Relaxed crystal structures

ErMgRuH6 (F-43m), relaxed in r2SCAN:
{"group": "F-43m", "cell": {"a": 6.809}, "sites": [["Er", "4a", 0, 0, 0], ["Mg", "4b", 0.5, 0.5, 0.5], ["Ru", "4c", 0.25, 0.25, 0.25], ["H", "24g", 0.5028, 0.25, 0.25]]}

K2LiMgH6 (Fm-3m), relaxed in r2SCAN:
{"group": "Fm-3m", "cell": {"a": 8.008}, "sites": [["K", "8c", 0.25, 0.25, 0.25], ["Mg", "4a", 0, 0, 0], ["Li", "4b", 0.5, 0.5, 0.5], ["H", "24e", 0.2459, 0, 0]]}

CaMgRhH6 (F-43m), relaxed in r2SCAN:
{"group": "F-43m", "cell": {"a": 6.892}, "sites": [["Ca", "4a", 0, 0, 0], ["Mg", "4b", 0.5, 0.5, 0.5], ["Rh", "4c", 0.25, 0.25, 0.25], ["H", "24g", 0.4964, 0.25, 0.25]]}

Na2MgRhH6 (Fm-3m), relaxed in r2SCAN:
{"group": "Fm-3m", "cell": {"a": 7.36}, "sites": [["Na", "8c", 0.25, 0.25, 0.25], ["Rh", "4a", 0, 0, 0], ["Mg", "4b", 0.5, 0.5, 0.5], ["H", "24e", 0.2311, 0, 0]]}

YMgH6 (P4/mmm), relaxed in r2SCAN:
{"group": "P4/mmm", "cell": {"a": 3.481, "c": 4.991}, "sites": [["Mg", "1a", 0, 0, 0], ["Y", "1d", 0.5, 0.5, 0.5], ["H", "4i", 0, 0.5, 0.2338], ["H", "1b", 0, 0, 0.5], ["H", "1c", 0.5, 0.5, 0]]}

Na2MgCuH6 (Fm-3m), relaxed in r2SCAN:
{"group": "Fm-3m", "cell": {"a": 7.32}, "sites": [["Na", "8c", 0.25, 0.25, 0.25], ["Cu", "4a", 0, 0, 0], ["Mg", "4b", 0.5, 0.5, 0.5], ["H", "24e", 0.2355, 0, 0]]}

Na2MgPdH6 (Fm-3m), relaxed in r2SCAN:
{"group": "Fm-3m", "cell": {"a": 7.461}, "sites": [["Na", "8c", 0.25, 0.25, 0.25], ["Pd", "4a", 0, 0, 0], ["Mg", "4b", 0.5, 0.5, 0.5], ["H", "24e", 0.2354, 0, 0]]}
